Relaxed crystal structures

HfNBr (R-3m), relaxed in r2SCAN:
{"group": "R-3m", "cell": {"a": 3.615, "c": 30.289}, "sites": [["Hf", "6c", 0, 0, 0.1241], ["N", "6c", 0, 0, 0.1951], ["Br", "6c", 0, 0, 0.3921]]}

HfOSe (P213), relaxed in r2SCAN:
{"group": "P2_13", "cell": {"a": 5.806}, "sites": [["Hf", "4a", 0.0769, 0.0769, 0.0769], ["Se", "4a", 0.3402, 0.3402, 0.3402], ["O", "4a", 0.6502, 0.6502, 0.6502]]}

Hf2O2SeS (P21), relaxed in r2SCAN:
{"group": "P2_1", "cell": {"a": 5.746, "b": 5.744, "c": 5.743, "beta": 90.75}, "sites": [["Hf", "2a", 0.0723, 0.074, 0.8184], ["Hf", "2a", 0.4249, 0.926, 0.3286], ["Se", "2a", 0.3414, 0.3413, 0.0895], ["S", "2a", 0.1695, 0.6698, 0.5811], ["O", "2a", 0.6565, 0.6556, 0.4046], ["O", "2a", 0.8518, 0.3512, 0.9006]]}

HfNBr (Pmmn), relaxed in r2SCAN:
{"group": "Pmmn", "origin": 2, "cell": {"a": 4.11, "b": 3.568, "c": 8.985}, "sites": [["Hf", "2b", 0.25, 0.75, 0.0959], ["N", "2a", 0.25, 0.25, 0.9664], ["Br", "2a", 0.25, 0.25, 0.3271]]}

HfNI (Pmmn), relaxed in HSEsol:
{"group": "Pmmn", "origin": 2, "cell": {"a": 4.072, "b": 3.682, "c": 9.58}, "sites": [["Hf", "2b", 0.25, 0.75, 0.0868], ["N", "2a", 0.25, 0.25, 0.9742], ["I", "2a", 0.25, 0.25, 0.3239]]}

Hf2N2IBr (P21/m), relaxed in r2SCAN:
{"group": "P2_1/m", "cell": {"a": 7.264, "b": 4.11, "c": 9.55, "beta": 91.65}, "sites": [["Hf", "2e", 0.3765, 0.25, 0.0877], ["Hf", "2e", 0.8803, 0.25, 0.0901], ["N", "2e", 0.1229, 0.25, 0.9687], ["N", "2e", 0.6248, 0.25, 0.9727], ["Br", "2e", 0.1373, 0.25, 0.3048], ["I", "2e", 0.6369, 0.25, 0.3313]]}

HfZrN2IBr (P21/m), relaxed in r2SCAN:
{"group": "P2_1/m", "cell": {"a": 7.314, "b": 4.112, "c": 9.565, "beta": 91.58}, "sites": [["Zr", "2e", 0.3754, 0.25, 0.0885], ["Hf", "2e", 0.8813, 0.25, 0.0911], ["N", "2e", 0.1212, 0.25, 0.9685], ["N", "2e", 0.6266, 0.25, 0.9758], ["Br", "2e", 0.1345, 0.25, 0.3063], ["I", "2e", 0.6376, 0.25, 0.3326]]}

HfZrN2IBr (Pm), relaxed in HSEsol:
{"group": "Pm", "cell": {"a": 7.246, "b": 8.156, "c": 9.518, "beta": 91.53}, "sites": [["Zr", "1a", 0.378, 0, 0.089], ["Zr", "1a", 0.8835, 0, 0.0917], ["Zr", "2c", 0.6263, 0.2497, 0.9108], ["Hf", "1b", 0.3778, 0.5, 0.0858], ["Hf", "1b", 0.8835, 0.5, 0.0884], ["Hf", "2c", 0.1222, 0.2496, 0.9076], ["N", "1a", 0.6276, 0, 0.9756], ["N", "1a", 0.1255, 0, 0.9688], ["N", "1b", 0.6276, 0.5, 0.9739], ["N", "1b", 0.1254, 0.5, 0.9671], ["N", "2c", 0.8807, 0.2502, 0.0287], ["N", "2c", 0.3764, 0.2502, 0.0244], ["Br", "1a", 0.1394, 0, 0.3069], ["Br", "1b", 0.1393, 0.5, 0.3017], ["Br", "2c", 0.8675, 0.2484, 0.6937], ["I", "1a", 0.6383, 0, 0.3332], ["I", "1b", 0.6381, 0.5, 0.3279], ["I", "2c", 0.3659, 0.2496, 0.6674]]}

HfZrN2IBr (Pm), relaxed in r2SCAN:
{"group": "Pm", "cell": {"a": 7.313, "b": 8.225, "c": 9.575, "beta": 91.6}, "sites": [["Zr", "1a", 0.378, 0, 0.089], ["Zr", "1a", 0.8838, 0, 0.0915], ["Zr", "2c", 0.6261, 0.2498, 0.9101], ["Hf", "1b", 0.3777, 0.5, 0.085], ["Hf", "1b", 0.8838, 0.5, 0.0875], ["Hf", "2c", 0.1222, 0.2497, 0.9075], ["N", "1a", 0.6275, 0, 0.9751], ["N", "1a", 0.1256, 0, 0.9678], ["N", "1b", 0.6275, 0.5, 0.9736], ["N", "1b", 0.1254, 0.5, 0.9663], ["N", "2c", 0.8813, 0.2506, 0.0284], ["N", "2c", 0.376, 0.2506, 0.0243], ["Br", "1a", 0.1396, 0, 0.3078], ["Br", "1b", 0.1395, 0.5, 0.3013], ["Br", "2c", 0.8679, 0.2487, 0.6925], ["I", "1a", 0.6392, 0, 0.3342], ["I", "1b", 0.6389, 0.5, 0.3276], ["I", "2c", 0.3648, 0.2497, 0.6662]]}

HfZrN2IBr (P21/m), relaxed in r2SCAN:
{"group": "P2_1/m", "cell": {"a": 6.35, "b": 3.681, "c": 10.831, "beta": 98.88}, "sites": [["Hf", "2e", 0.6157, 0.75, 0.1185], ["Zr", "2e", 0.1141, 0.25, 0.1208], ["N", "2e", 0.9369, 0.75, 0.0808], ["N", "2e", 0.4398, 0.25, 0.0807], ["I", "2e", 0.337, 0.75, 0.3291], ["Br", "2e", 0.8283, 0.25, 0.3018]]}

HfZrN2IBr (P2), relaxed in r2SCAN:
{"group": "P2", "cell": {"a": 7.315, "b": 9.631, "c": 8.213, "beta": 89.97}, "sites": [["Zr", "2e", 0.2525, 0.09, 0.0006], ["Zr", "2e", -0.0015, 0.9092, 0.2491], ["Hf", "2e", 0.2494, 0.086, 0.4994], ["Hf", "2e", 0.5016, 0.9092, 0.2503], ["N", "1a", 0, 0.9751, 0], ["N", "1b", 0, 0.9702, 0.5], ["N", "1c", 0.5, 0.9688, 0], ["N", "1d", 0.5, 0.9704, 0.5], ["N", "2e", 0.2516, 0.0244, 0.2505], ["N", "2e", 0.7483, 0.0277, 0.2506], ["I", "1a", 0, 0.3326, 0], ["I", "1d", 0.5, 0.326, 0.5], ["I", "2e", 0.2513, 0.6679, 0.2505], ["Br", "1c", 0.5, 0.3061, 0], ["Br", "1b", 0, 0.2995, 0.5], ["Br", "2e", 0.7474, 0.6945, 0.248]]}
